Relaxed point defects in Ag2Zn2W2O9 (P-3c1)

Each is one defect in a periodic cell, named by the atoms that it adds and removes. Nearby atoms may have rearranged, and its site needn't be the most stable one. Unless it was free, the lattice is the bulk crystal's, which may come from another functional.

One interstitial W atom (Ag16O72W17Zn16, charge +5, atomic moments summing to 1 μB), loosely relaxed in r2SCAN:
121
Lattice="10.4858 0 0 5.2429 9.081 0 0 0 15.5842" pbc="T T T"
Ag 13.33 7.519 0.129
Ag 10.039 3.305 0.225
Ag 8.18 7.365 0.312
W 4.307 1.792 0.464
O 3.811 0.181 1.389
O 5.914 1.367 1.412
O 3.41 3.088 1.4
O 11.541 4.577 1.388
O 11.322 7.558 1.399
O 8.984 0.218 1.623
O 3.527 5.853 1.558
O 6.256 4.718 1.689
O 1.201 1.156 1.836
O 8.433 2.954 1.821
O 8.956 5.751 1.82
O 5.88 7.454 1.834
W 13.022 4.611 2.328
W 10.686 8.808 2.421
W 7.83 4.523 2.518
W 5.27 9.024 2.499
Zn 5.234 6.038 3.229
Zn 8.024 1.58 3.269
Zn 2.536 1.391 3.502
Zn 10.36 5.896 3.475
O 6.807 0.056 3.674
O 9.738 7.779 3.694
O 1.916 3.223 3.796
O 4.082 4.517 3.816
O 12.3 5.777 3.758
O 4.483 1.225 3.884
O 9.815 1.223 3.991
O 7.104 3.209 4.028
O 7.116 5.735 3.996
O 14.95 7.791 4.017
O 9.312 4.388 4.067
O 6.72 8.936 4.097
Zn 5.223 3.043 4.68
Zn 10.521 2.951 4.82
Zn 13.12 7.504 4.807
Zn 7.715 7.437 4.984
W 5.136 0.059 5.389
W 2.653 4.445 5.368
W 7.845 4.438 5.587
W 15.674 9.019 5.586
O 11.392 7.699 5.827
O 3.599 3.123 6.11
O 11.487 4.317 6.064
O 13.743 5.974 6.079
O 5.898 1.405 6.237
O 11.091 1.476 6.241
O 6.184 4.286 6.247
O 8.495 6.003 6.242
O 8.836 8.829 6.205
O 14.031 8.843 6.299
O 8.787 3.164 6.39
O 6.168 7.752 6.397
Ag 5.165 6.012 7.529
Ag 10.563 6.132 7.486
Ag 2.586 1.479 7.556
Ag 7.767 1.414 7.657
Ag 5.283 3.044 8.059
Ag 10.464 3.09 8.053
Ag 13.033 7.597 8.094
Ag 7.917 7.584 8.203
O 1.964 3.141 9.158
O 4.334 1.331 9.291
O 9.542 1.327 9.307
O 4.266 4.768 9.307
O 9.503 4.814 9.301
O 4.637 7.618 9.288
O 7.231 3.073 9.405
O 6.872 5.871 9.4
O 12.153 5.947 9.412
O 1.695 0.287 9.486
O 9.901 7.61 9.509
O 6.888 0.219 9.656
W 2.641 4.535 10.022
W 10.484 0.018 10.077
W 7.917 4.588 10.102
W 5.173 0.091 10.221
Zn 7.883 1.576 10.843
Zn 5.309 6.083 10.819
Zn 10.509 6.061 10.813
Zn 2.549 1.467 10.962
O 3.332 3.193 11.47
O 9.026 0.048 11.577
O 8.626 3.277 11.615
O 11.694 4.573 11.616
O 3.451 5.741 11.623
O 8.636 5.845 11.635
O 5.975 7.829 11.621
O 3.79 0.022 11.725
O 11.149 1.324 11.698
O 6.448 4.563 11.681
O 5.925 1.294 11.865
O 11.332 7.773 11.886
Zn 13.277 7.488 12.138
Zn 5.226 3.098 12.154
Zn 10.488 3.107 12.359
Zn 7.834 7.556 12.41
W 10.442 0.062 13.13
W 2.634 4.483 13.101
W 7.885 4.525 13.167
W 10.613 8.938 13.22
O 4.325 4.113 13.701
O 14.57 7.816 13.724
O 12.182 3.116 13.804
O 9.587 4.379 13.8
O 6.804 8.795 13.91
O 7.047 3.185 13.992
O 12.59 5.881 14.042
O 7.257 6.005 13.994
O 9.488 7.762 13.965
O 9.831 1.468 14.055
O 4.467 1.389 14.305
O 11.972 8.963 14.321
Ag 10.586 6.032 15.194
Ag 1.623 1.591 15.349
Ag 5.554 6.934 15.273
Ag 7.896 1.537 15.432
Ag 5.437 4.253 15.439

O in place of one Ag atom (Ag15O73W16Zn16, charge +1), loosely relaxed in r2SCAN:
120
Lattice="10.4858 0 0 5.2429 9.081 0 0 0 15.5842" pbc="T T T"
Ag 5.173 2.942 0.16
Ag 7.885 7.621 0.242
Ag 13.155 7.503 0.269
O 8.92 3.043 0.499
O 6.437 4.483 1.299
O 6.355 1.276 1.526
O 3.273 2.998 1.533
O 3.72 0.163 1.576
O 8.914 0.167 1.599
O 11.532 4.764 1.647
O 8.894 5.85 1.596
O 5.918 7.516 1.642
O 11.209 7.547 1.578
O 1.068 1.23 1.689
O 3.716 5.771 1.669
O 8.859 2.984 1.881
W 10.59 9.058 2.305
W 2.65 4.463 2.356
W 7.824 4.65 2.36
W 5.283 9.033 2.383
Zn 2.669 1.422 3.09
Zn 7.94 1.43 3.17
Zn 10.57 6.021 3.153
Zn 5.128 6.078 3.2
O 7.075 5.78 3.725
O 4.556 1.243 3.849
O 7.206 3.225 3.837
O 9.814 1.249 3.932
O 1.965 3.209 3.863
O 4.135 4.479 3.921
O 9.373 4.515 3.913
O 12.441 5.791 3.924
O 4.503 7.801 3.94
O 9.799 7.777 3.865
O 12.007 9.053 3.867
O 6.753 8.992 3.954
Zn 10.579 2.996 4.605
Zn 5.281 2.977 4.668
Zn 7.91 7.537 4.72
Zn 13.118 7.543 4.74
W 7.928 4.432 5.403
W 2.662 4.509 5.443
W 10.496 9.05 5.398
W 5.276 9.053 5.483
O 6.247 4.331 6.047
O 8.488 6.033 6.035
O 5.92 1.478 6.123
O 11.482 4.293 6.103
O 11.149 1.484 6.214
O 3.606 3.175 6.199
O 11.485 7.746 6.157
O 8.896 8.871 6.189
O 14.122 8.863 6.209
O 8.815 3.206 6.313
O 13.76 5.987 6.252
O 6.238 7.749 6.259
Ag 5.279 5.992 7.519
Ag 10.457 6.064 7.498
Ag 7.805 1.431 7.579
Ag 2.64 1.477 7.576
Ag 5.214 3.025 8.029
Ag 10.53 3.037 8.038
Ag 7.92 7.596 8.087
Ag 13.098 7.58 8.087
O 7.171 3.069 9.336
O 9.453 4.761 9.28
O 9.503 1.339 9.367
O 1.966 3.069 9.367
O 4.217 4.772 9.377
O 6.871 5.882 9.354
O 12.095 5.887 9.394
O 4.612 7.614 9.391
O 1.633 0.23 9.472
O 6.857 0.22 9.502
O 4.254 1.336 9.486
O 9.837 7.612 9.517
W 7.861 4.556 10.074
W 13.078 4.566 10.129
W 10.458 0.046 10.154
W 5.234 0.047 10.256
Zn 5.216 6.092 10.847
Zn 10.48 6.102 10.93
Zn 2.586 1.536 10.968
Zn 7.832 1.55 10.969
O 8.576 3.305 11.606
O 6.368 4.594 11.631
O 8.578 5.858 11.611
O 8.976 0.018 11.656
O 11.177 1.31 11.715
O 3.335 3.29 11.657
O 11.618 4.582 11.66
O 13.824 5.85 11.668
O 5.942 7.832 11.711
O 3.747 0.022 11.804
O 5.944 1.32 11.777
O 11.216 7.848 11.812
Zn 5.214 3.093 12.415
Zn 7.819 7.586 12.406
Zn 13.098 7.583 12.438
Zn 10.46 3.06 12.538
W 7.823 4.601 13.144
W 10.439 0.009 13.222
W 13.08 4.591 13.199
W 5.204 0.019 13.341
O 9.473 4.412 13.813
O 9.701 1.503 13.917
O 6.865 3.257 13.885
O 12.105 3.276 13.913
O 4.231 4.377 13.928
O 7.211 6.11 13.915
O 12.432 6.083 13.983
O 14.687 7.778 13.96
O 6.793 8.942 14.023
O 4.48 1.483 14.073
O 9.575 7.757 14.115
O 12.108 9.069 14.136
Ag 7.838 1.548 15.218
Ag 2.341 1.622 15.346
Ag 5.239 6.064 15.312
Ag 10.494 5.708 15.358

O in place of one Ag atom (Ag15O73W16Zn16, charge -1), loosely relaxed in r2SCAN:
120
Lattice="10.4858 0 0 5.2429 9.081 0 0 0 15.5842" pbc="T T T"
Ag 7.926 7.593 0.245
Ag 5.359 3.042 0.271
Ag 13.162 7.562 0.257
O 8.112 3.391 0.782
O 3.314 3.081 1.533
O 3.703 0.206 1.609
O 8.947 0.222 1.592
O 11.524 4.8 1.632
O 3.634 5.879 1.65
O 5.96 7.61 1.551
O 11.21 7.606 1.575
O 1.111 1.293 1.701
O 6.325 1.321 1.688
O 6.208 4.8 1.712
O 8.894 5.911 1.729
O 9.016 3.011 1.901
W 2.648 4.535 2.344
W 0.071 0 2.355
W 7.908 4.561 2.36
W 10.559 9.074 2.365
Zn 2.682 1.494 3.098
Zn 7.94 1.468 3.149
Zn 5.275 6.042 3.084
Zn 10.554 6.036 3.122
O 7.188 3.253 3.846
O 4.548 1.286 3.907
O 9.813 1.261 3.922
O 1.938 3.249 3.865
O 4.11 4.524 3.915
O 9.374 4.534 3.947
O 7.192 5.819 3.872
O 12.411 5.832 3.924
O 4.578 7.778 3.874
O 9.826 7.796 3.89
O 6.771 9.035 3.945
O 12.013 9.063 3.937
Zn 5.295 3.023 4.626
Zn 10.547 3.004 4.634
Zn 7.938 7.541 4.659
Zn 13.175 7.547 4.679
W 2.662 4.516 5.426
W 7.909 4.52 5.425
W 5.305 9.043 5.44
W 10.532 9.068 5.442
O 6.24 4.325 6.084
O 11.49 4.294 6.11
O 14.127 8.832 6.122
O 8.885 8.871 6.144
O 5.914 1.492 6.203
O 11.146 1.465 6.22
O 3.609 3.203 6.208
O 8.832 3.212 6.23
O 8.516 6.03 6.193
O 13.755 6.009 6.224
O 6.24 7.737 6.242
O 11.471 7.762 6.242
Ag 7.884 1.439 7.52
Ag 2.652 1.48 7.539
Ag 5.249 5.986 7.512
Ag 10.505 6.007 7.516
Ag 5.22 3.013 8.045
Ag 10.488 3.041 8.03
Ag 7.888 7.59 8.047
Ag 13.125 7.579 8.068
O 7.193 3.033 9.343
O 6.87 5.841 9.316
O 1.607 0.203 9.385
O 6.844 0.212 9.433
O 9.482 1.303 9.35
O 1.949 3.05 9.362
O 4.211 4.747 9.384
O 9.47 4.742 9.367
O 12.096 5.86 9.392
O 4.593 7.576 9.404
O 9.814 7.601 9.389
O 4.23 1.316 9.468
W 10.464 0.023 10.133
W 7.832 4.535 10.094
W 13.073 4.54 10.137
W 10.469 9.071 10.184
Zn 2.6 1.52 10.912
Zn 10.46 6.033 10.904
Zn 5.2 6.071 10.868
Zn 7.828 1.512 10.955
O 3.355 3.262 11.648
O 8.572 3.266 11.631
O 6.362 4.57 11.606
O 8.564 5.832 11.625
O 5.936 1.279 11.728
O 11.201 1.272 11.653
O 11.617 4.53 11.667
O 13.808 5.83 11.672
O 5.958 7.799 11.67
O 11.177 7.783 11.679
O 8.982 9.074 11.733
O 14.226 9.073 11.653
Zn 5.229 3.053 12.445
Zn 7.824 7.557 12.469
Zn 13.064 7.568 12.474
Zn 10.46 3.016 12.578
W 13.088 4.543 13.203
W 7.839 4.559 13.155
W 15.71 9.057 13.199
W 10.417 9.07 13.261
O 9.795 1.484 13.888
O 6.835 3.241 13.858
O 12.13 3.208 13.904
O 4.24 4.335 13.926
O 9.465 4.386 13.872
O 7.181 6.059 13.913
O 12.085 8.841 13.922
O 12.438 6.02 13.993
O 9.493 7.724 14.012
O 14.73 7.752 13.961
O 6.846 8.906 13.961
O 4.566 1.447 14.091
Ag 7.843 1.387 15.192
Ag 5.26 6 15.335
Ag 2.453 1.592 15.357
Ag 10.469 5.848 15.371

O in place of one Ag atom (Ag15O73W16Zn16, charge -3), loosely relaxed in r2SCAN:
120
Lattice="10.4858 0 0 5.2429 9.081 0 0 0 15.5842" pbc="T T T"
Ag 5.375 3.096 0.129
Ag 10.347 3.57 0.078
Ag 8.158 7.386 0.105
Ag 13.009 7.444 0.113
O 8.943 0.139 1.486
O 3.664 0.104 1.583
O 6.246 1.307 1.577
O 3.35 3.024 1.612
O 3.592 5.858 1.586
O 5.97 7.554 1.637
O 11.224 7.57 1.63
O 1.042 1.292 1.687
O 6.202 4.679 1.747
O 11.519 4.66 1.681
O 8.874 5.883 1.723
O 8.599 2.935 1.835
W 7.896 4.516 2.347
W 5.252 9.053 2.339
W 10.535 9.068 2.325
W 2.688 4.514 2.358
Zn 10.534 6.028 3
Zn 2.641 1.475 3.102
Zn 5.291 6.036 3.091
Zn 7.894 1.523 3.155
O 6.775 0.016 3.883
O 9.794 1.236 3.877
O 4.528 1.264 3.868
O 1.927 3.234 3.917
O 4.127 4.535 3.895
O 9.361 4.521 3.906
O 7.168 5.793 3.905
O 12.404 5.808 3.907
O 4.539 7.778 3.873
O 9.821 7.794 3.893
O 6.772 9.024 3.941
O 7.125 3.273 3.952
Zn 10.511 3.012 4.614
Zn 7.939 7.526 4.614
Zn 5.254 3.008 4.693
Zn 13.139 7.564 4.662
W 2.645 4.542 5.429
W 7.891 4.524 5.44
W 5.298 9.056 5.429
W 10.51 9.066 5.413
O 8.546 6.062 6.125
O 14.122 8.905 6.126
O 5.924 1.498 6.151
O 11.174 1.479 6.182
O 3.651 3.234 6.174
O 8.893 3.216 6.169
O 11.522 4.336 6.189
O 13.793 6.041 6.171
O 6.198 7.732 6.233
O 11.486 7.763 6.168
O 8.891 8.905 6.171
O 6.295 4.345 6.25
Ag 2.729 1.544 7.584
Ag 7.804 1.61 7.599
Ag 5.212 5.959 7.609
Ag 10.436 6.007 7.556
Ag 10.596 2.996 8.033
Ag 7.767 7.569 8.014
Ag 13.149 7.724 7.995
Ag 5.279 3.011 8.18
O 12.265 5.839 9.08
O 9.775 7.628 9.173
O 9.486 1.332 9.32
O 9.437 4.596 9.259
O 1.598 0.255 9.371
O 6.933 5.875 9.405
O 4.613 7.618 9.367
O 6.831 0.165 9.455
O 4.286 1.296 9.524
O 2.041 3.044 9.476
O 4.277 4.707 9.52
O 7.146 3.06 9.605
W 10.463 0.054 10.125
W 13.035 4.662 10.132
W 7.959 4.624 10.237
W 10.443 8.916 10.165
Zn 2.666 1.565 10.895
Zn 7.773 1.565 10.916
Zn 5.261 6.084 10.889
O 8.969 0.079 11.635
O 11.709 4.553 11.61
O 13.857 5.871 11.635
O 5.897 1.218 11.749
O 11.21 1.347 11.661
O 6.393 4.704 11.723
O 8.64 5.81 11.665
O 11.203 7.776 11.662
O 5.943 7.894 11.654
O 8.952 9.053 11.689
O 3.443 3.283 11.827
O 8.518 3.263 11.756
Zn 5.368 3.101 12.09
Zn 10.445 3.076 12.346
Zn 7.819 7.546 12.406
Zn 13.118 7.609 12.424
Zn 10.495 6.07 12.563
W 10.47 0.059 13.201
W 2.712 4.536 13.232
W 5.216 0.098 13.264
W 7.814 4.506 13.451
O 6.608 3.081 13.639
O 9.755 4.517 13.573
O 12.298 6.083 13.725
O 7.142 6.196 13.771
O 9.616 7.634 13.795
O 14.69 7.835 13.912
O 9.835 1.557 13.95
O 12.212 3.284 14.026
O 6.81 8.928 14.003
O 12.074 8.969 14.015
O 4.417 1.346 14.218
O 4.169 4.635 14.22
O 7.974 4.274 15.238
Ag 7.914 1.711 15.311
Ag 2.427 1.538 15.42
Ag 5.436 6.21 15.367

O in place of one Ag atom (Ag15O73W16Zn16, charge -2, atomic moments summing to 0.9 μB), loosely relaxed in r2SCAN:
120
Lattice="10.4858 0 0 5.2429 9.081 0 0 0 15.5842" pbc="T T T"
Ag 10.248 4.211 0.002
Ag 5.419 3.056 0.139
Ag 8.13 7.428 0.145
Ag 12.992 7.432 0.142
O 8.947 0.146 1.49
O 3.653 0.073 1.582
O 6.225 1.283 1.6
O 3.355 3.016 1.583
O 3.587 5.844 1.612
O 5.94 7.522 1.65
O 1.076 1.247 1.681
O 11.514 4.649 1.673
O 6.238 4.664 1.722
O 8.862 5.791 1.693
O 11.22 7.54 1.655
O 8.517 2.942 1.893
W 5.255 9.045 2.345
W 10.518 9.039 2.34
W 2.688 4.482 2.356
W 7.868 4.505 2.473
Zn 2.635 1.45 3.11
Zn 5.265 6.035 3.101
Zn 10.525 6.01 3.056
Zn 7.877 1.506 3.193
O 6.76 0.001 3.9
O 4.513 1.241 3.873
O 9.786 1.239 3.877
O 1.93 3.223 3.9
O 4.127 4.517 3.887
O 12.398 5.79 3.908
O 4.523 7.781 3.886
O 9.802 7.766 3.903
O 6.754 9.009 3.946
O 9.36 4.52 3.987
O 7.13 5.78 3.97
O 7.104 3.256 4.052
Zn 10.514 3.004 4.644
Zn 5.227 2.983 4.717
Zn 7.919 7.52 4.671
Zn 13.127 7.552 4.663
W 2.639 4.537 5.418
W 5.282 9.052 5.432
W 10.501 9.051 5.419
W 7.873 4.511 5.53
O 3.652 3.221 6.148
O 14.112 8.887 6.136
O 5.902 1.48 6.17
O 11.151 1.489 6.168
O 11.521 4.314 6.181
O 13.785 6.032 6.163
O 8.535 6.06 6.181
O 6.201 7.748 6.245
O 11.478 7.752 6.178
O 8.874 8.892 6.165
O 8.874 3.217 6.268
O 6.29 4.354 6.36
Ag 10.477 6.02 7.549
Ag 2.724 1.559 7.552
Ag 7.8 1.556 7.582
Ag 5.172 6.006 7.598
Ag 10.62 2.972 8.039
Ag 7.801 7.601 8.007
Ag 13.162 7.722 8.008
Ag 5.268 3.019 8.17
O 12.284 5.853 9.087
O 9.482 4.621 9.228
O 9.806 7.667 9.164
O 1.616 0.254 9.335
O 9.495 1.32 9.34
O 6.963 5.871 9.336
O 4.639 7.606 9.386
O 6.859 0.195 9.469
O 4.311 1.338 9.517
O 2.039 3.053 9.47
O 4.284 4.706 9.539
O 7.193 3.061 9.565
W 10.501 0.053 10.122
W 13.035 4.664 10.14
W 7.978 4.625 10.151
W 10.457 8.958 10.161
Zn 5.257 6.097 10.842
Zn 7.826 1.546 10.868
Zn 2.664 1.577 10.869
O 9.001 0.056 11.642
O 11.239 1.322 11.64
O 11.69 4.573 11.602
O 13.869 5.871 11.645
O 3.734 0.009 11.662
O 8.558 3.263 11.739
O 6.405 4.683 11.653
O 8.594 5.802 11.655
O 11.222 7.813 11.658
O 5.976 7.864 11.655
O 5.937 1.26 11.758
O 3.411 3.3 11.82
Zn 5.317 3.103 12.01
Zn 10.502 3.056 12.44
Zn 10.519 6.122 12.45
Zn 13.13 7.619 12.423
Zn 7.841 7.58 12.46
W 10.481 0.039 13.194
W 2.704 4.569 13.233
W 5.213 0.126 13.256
W 7.791 4.483 13.252
O 9.756 4.661 13.534
O 6.435 3.269 13.657
O 12.299 6.122 13.711
O 9.578 7.671 13.761
O 9.882 1.567 13.895
O 7.23 6.095 13.863
O 14.686 7.848 13.941
O 12.171 3.319 14.003
O 6.839 8.884 13.975
O 12.053 8.991 14.045
O 4.396 1.368 14.202
O 4.126 4.661 14.264
O 8.231 3.756 14.964
Ag 2.399 1.558 15.391
Ag 7.923 1.57 15.354
Ag 5.402 6.214 15.38

O in place of one Zn atom (Ag16O73W16Zn15, charge -2), loosely relaxed in r2SCAN:
120
Lattice="10.4858 0 0 5.2429 9.081 0 0 0 15.5842" pbc="T T T"
Ag 5.176 2.944 0.185
Ag 13.083 7.519 0.284
Ag 7.904 7.571 0.282
Ag 10.461 3.034 0.376
O 6.291 4.624 1.331
O 8.922 0.176 1.462
O 6.239 1.332 1.544
O 3.246 3.034 1.505
O 3.653 0.216 1.56
O 11.53 4.771 1.603
O 3.634 5.847 1.619
O 8.857 5.796 1.568
O 5.954 7.575 1.586
O 11.127 7.605 1.62
O 1.009 1.304 1.667
O 8.547 3.007 1.764
W 5.26 0.069 2.348
W 7.766 4.568 2.319
W 5.225 9.039 2.343
W 2.678 4.504 2.362
Zn 10.607 6.121 3.031
Zn 2.559 1.527 3.179
Zn 7.951 1.577 3.224
Zn 5.201 6.06 3.286
O 7.087 5.822 3.719
O 4.168 4.511 3.806
O 4.499 7.766 3.809
O 6.754 0.038 3.852
O 9.773 1.115 3.874
O 4.505 1.301 3.855
O 2.009 3.327 3.893
O 7.189 3.305 3.924
O 9.342 4.763 3.856
O 12.38 5.827 3.906
O 9.759 7.843 3.885
O 6.764 9.074 3.915
Zn 7.822 7.498 4.633
Zn 5.246 3.075 4.714
Zn 13.162 7.559 4.667
O 9.634 3.654 4.753
W 10.508 0.113 5.414
W 13.027 4.498 5.43
W 10.481 9.06 5.393
W 7.983 4.431 5.529
O 6.196 4.383 6.015
O 13.847 6.027 6.027
O 5.901 1.506 6.099
O 8.484 6.101 6.063
O 6.197 7.752 6.055
O 14.113 8.885 6.14
O 3.602 3.224 6.161
O 11.491 7.78 6.154
O 8.908 8.899 6.231
O 11.145 1.425 6.403
O 11.637 4.477 6.503
O 8.445 3.493 6.97
Ag 5.275 6.032 7.397
Ag 7.809 1.358 7.546
Ag 2.706 1.554 7.546
Ag 10.368 6.12 7.53
Ag 13.164 7.455 7.948
Ag 10.496 3.042 8.03
Ag 5.358 3.102 7.954
Ag 7.766 7.558 7.963
O 6.877 0.135 9.408
O 1.635 0.195 9.42
O 4.305 1.329 9.385
O 9.503 1.305 9.436
O 1.976 3.028 9.436
O 4.251 4.72 9.389
O 6.895 5.838 9.396
O 12.138 5.858 9.407
O 4.604 7.576 9.383
O 9.807 7.583 9.385
O 7.186 3.007 9.503
O 9.504 4.733 9.494
W 2.628 4.544 10.146
W 10.482 9.072 10.131
W 7.855 4.53 10.179
W 5.248 9.072 10.151
Zn 5.241 6.05 10.841
Zn 2.618 1.513 10.902
Zn 7.87 1.51 10.911
Zn 10.48 6.037 10.899
O 5.983 1.258 11.682
O 11.216 1.274 11.697
O 3.372 3.255 11.69
O 8.61 3.256 11.722
O 11.639 4.535 11.689
O 6.385 4.556 11.701
O 3.365 5.814 11.678
O 8.585 5.815 11.721
O 5.974 7.788 11.678
O 11.214 7.779 11.676
O 9.008 9.077 11.662
O 14.253 9.069 11.695
Zn 5.254 3.02 12.456
Zn 10.485 3.029 12.487
Zn 7.854 7.569 12.467
Zn 13.099 7.559 12.467
W 2.622 4.534 13.217
W 7.861 4.543 13.248
W 10.483 9.068 13.206
W 15.718 9.078 13.221
O 4.565 1.482 13.939
O 6.874 3.207 13.947
O 9.498 7.752 13.942
O 6.87 8.867 13.943
O 9.851 1.493 13.993
O 12.119 3.234 13.972
O 4.244 4.349 13.961
O 9.48 4.333 14.006
O 7.21 6.03 14.009
O 12.463 6.047 13.954
O 14.742 7.763 13.962
O 12.101 8.885 13.967
Ag 2.531 1.485 15.343
Ag 10.497 6.042 15.337
Ag 7.892 1.567 15.36
Ag 5.202 6.106 15.356

O in place of one Zn atom (Ag16O73W16Zn15, charge -4), loosely relaxed in r2SCAN:
120
Lattice="10.4858 0 0 5.2429 9.081 0 0 0 15.5842" pbc="T T T"
Ag 5.216 2.979 0.201
Ag 13.111 7.492 0.18
Ag 7.828 7.669 0.23
Ag 10.505 3.07 0.294
O 3.177 3.122 1.367
O 8.726 5.834 1.385
O 11.093 7.69 1.361
O 8.823 0.222 1.541
O 5.866 7.63 1.546
O 3.578 0.269 1.633
O 0.931 1.344 1.645
O 8.486 3.052 1.635
O 6.174 4.665 1.577
O 3.551 5.902 1.603
O 6.176 1.356 1.671
O 11.408 4.834 1.681
W 13.09 4.528 2.321
W 7.827 4.61 2.309
W 10.463 9.043 2.323
W 10.415 0.005 2.353
Zn 7.855 1.558 3.109
Zn 2.558 1.505 3.176
Zn 5.195 6.078 3.152
Zn 10.497 5.917 3.379
O 2.011 3.31 3.8
O 4.095 4.578 3.77
O 9.174 4.571 3.846
O 7.06 5.854 3.77
O 9.745 7.737 3.777
O 14.951 7.783 3.804
O 1.449 0.017 3.89
O 9.69 1.167 3.906
O 4.49 1.255 3.913
O 7.079 3.222 3.908
O 12.358 5.818 3.898
O 11.929 9.057 3.859
Zn 5.181 3.094 4.559
Zn 7.784 7.523 4.662
Zn 13.133 7.537 4.663
W 5.23 0.011 5.396
W 10.44 0.099 5.415
W 7.915 4.435 5.409
W 13.02 4.479 5.422
O 3.6 3.087 5.933
O 6.206 4.373 6.046
O 11.369 4.415 6.04
O 13.804 6.036 5.978
O 6.135 7.726 6.029
O 8.497 6.011 6.101
O 11.416 7.709 6.08
O 8.83 8.827 6.091
O 14.064 8.868 6.174
O 5.871 1.393 6.316
O 11.131 1.377 6.41
O 8.704 3.234 6.423
Ag 2.678 1.61 7.55
Ag 5.165 6.022 7.464
Ag 10.519 6.027 7.542
Ag 7.863 1.407 7.618
Ag 5.207 3.161 7.935
Ag 7.788 7.53 7.891
Ag 10.586 3.077 7.983
O 2.636 4.436 7.984
Ag 13.083 7.422 7.973
O 1.587 0.068 9.331
O 4.312 1.314 9.28
O 6.954 5.834 9.345
O 9.773 7.598 9.335
O 7.222 3.009 9.442
O 9.5 4.673 9.408
O 4.547 7.542 9.405
O 6.854 0.131 9.46
O 9.489 1.257 9.474
O 4.488 4.633 9.614
O 12.059 6.034 9.581
O 1.809 2.811 9.65
W 2.626 4.49 9.772
W 10.415 9.077 10.112
W 7.874 4.53 10.151
W 5.26 9.01 10.154
Zn 7.86 1.481 10.875
Zn 5.211 5.981 10.902
Zn 10.52 6.007 10.89
Zn 2.567 1.552 10.981
O 3.709 0.04 11.613
O 3.392 3.268 11.614
O 11.622 4.476 11.592
O 13.801 5.794 11.56
O 0.681 1.179 11.703
O 5.964 1.288 11.681
O 8.636 3.218 11.723
O 6.455 4.525 11.702
O 8.641 5.803 11.679
O 5.951 7.719 11.681
O 11.135 7.831 11.705
O 14.198 8.999 11.751
Zn 13.017 7.469 12.181
Zn 10.534 2.995 12.345
Zn 5.218 3.055 12.36
Zn 7.858 7.559 12.467
W 13.096 4.535 13.047
W 5.241 0.034 13.212
W 7.898 4.514 13.233
W 15.656 9.021 13.249
O 12.443 6.071 13.776
O 4.521 1.533 13.908
O 12.105 3.237 13.855
O 4.227 4.371 13.858
O 7.234 6.028 13.946
O 9.46 7.806 13.922
O 6.853 8.868 13.912
O 9.815 1.431 14.033
O 6.908 3.228 14.001
O 9.505 4.346 14.012
O 14.79 7.701 14.075
O 12.031 8.96 14.069
Ag 2.508 1.534 15.279
Ag 10.553 6.036 15.284
Ag 7.849 1.563 15.387
Ag 5.241 5.938 15.352

O in place of one Zn atom (Ag16O73W16Zn15, charge -1, atomic moments summing to 0.9 μB), loosely relaxed in r2SCAN:
120
Lattice="10.4858 0 0 5.2429 9.081 0 0 0 15.5842" pbc="T T T"
Ag 5.189 3.005 0.165
Ag 7.895 7.533 0.285
Ag 13.109 7.514 0.274
Ag 10.474 3.019 0.379
O 6.33 4.652 1.387
O 8.975 0.141 1.487
O 3.675 0.184 1.512
O 6.253 1.327 1.491
O 3.299 3.024 1.533
O 11.576 4.752 1.591
O 3.686 5.838 1.624
O 11.164 7.603 1.597
O 1.053 1.295 1.688
O 8.908 5.796 1.679
O 6.013 7.545 1.682
O 8.559 2.994 1.787
W 5.276 0.071 2.303
W 2.72 4.505 2.365
W 7.8 4.544 2.367
W 5.274 9.036 2.381
Zn 10.642 6.122 2.979
Zn 2.587 1.536 3.181
Zn 7.978 1.542 3.224
Zn 5.259 6.074 3.335
O 6.784 0.026 3.819
O 4.53 1.286 3.815
O 4.229 4.514 3.832
O 9.799 1.129 3.896
O 2.055 3.339 3.907
O 9.417 4.726 3.898
O 7.143 5.77 3.861
O 12.424 5.831 3.892
O 4.55 7.778 3.869
O 9.78 7.83 3.864
O 1.547 0.019 3.963
O 7.235 3.291 3.951
Zn 13.195 7.573 4.646
Zn 5.271 3.054 4.732
Zn 7.839 7.525 4.672
O 9.707 3.638 4.819
W 10.505 9.033 5.35
W 13.072 4.519 5.425
W 10.518 0.149 5.455
W 8.038 4.422 5.513
O 5.906 1.504 6.033
O 13.891 6.051 6.011
O 8.546 6.044 6.126
O 6.232 7.799 6.102
O 11.534 7.787 6.135
O 3.633 3.239 6.17
O 6.313 4.294 6.153
O 8.933 8.871 6.199
O 14.127 8.933 6.172
O 11.137 1.475 6.458
O 11.674 4.526 6.498
O 8.549 3.341 6.95
Ag 5.288 6.043 7.379
Ag 2.747 1.505 7.505
Ag 10.424 6.18 7.541
Ag 7.639 1.432 7.593
Ag 13.199 7.499 7.944
Ag 5.278 3.111 7.998
Ag 10.45 3.152 7.961
Ag 7.741 7.593 7.999
O 6.816 0.157 9.348
O 1.837 3.096 9.283
O 1.597 0.231 9.434
O 4.238 1.325 9.394
O 9.454 1.311 9.414
O 4.183 4.723 9.368
O 6.855 5.829 9.382
O 12.104 5.909 9.396
O 4.588 7.578 9.385
O 9.768 7.587 9.362
O 7.152 3.016 9.508
O 9.472 4.714 9.46
W 10.443 0.01 10.147
W 13.036 4.541 10.093
W 10.446 9.072 10.122
W 7.823 4.541 10.178
Zn 2.576 1.485 10.896
Zn 7.837 1.52 10.939
Zn 10.438 6.049 10.905
Zn 5.194 6.054 10.87
O 3.298 3.239 11.6
O 13.801 5.814 11.65
O 11.189 7.789 11.649
O 5.947 1.266 11.658
O 11.176 1.277 11.694
O 8.581 3.262 11.724
O 11.594 4.538 11.654
O 6.354 4.555 11.698
O 8.557 5.816 11.702
O 5.939 7.793 11.677
O 8.979 9.06 11.665
O 14.22 9.076 11.686
Zn 5.199 3.02 12.414
Zn 10.453 3.022 12.508
Zn 7.818 7.562 12.482
Zn 13.074 7.556 12.463
W 7.832 4.531 13.248
W 13.074 4.534 13.171
W 10.45 9.063 13.199
W 15.699 9.071 13.219
O 4.555 1.484 13.931
O 12.094 3.22 13.92
O 4.225 4.313 13.873
O 6.847 8.877 13.947
O 12.081 8.87 13.928
O 9.815 1.484 13.992
O 6.858 3.206 13.963
O 9.451 4.341 14.011
O 7.183 6.034 13.996
O 12.452 6.026 13.957
O 9.48 7.748 13.956
O 14.727 7.748 13.954
Ag 2.534 1.51 15.334
Ag 10.482 6.027 15.335
Ag 7.904 1.512 15.354
Ag 5.208 6.09 15.365
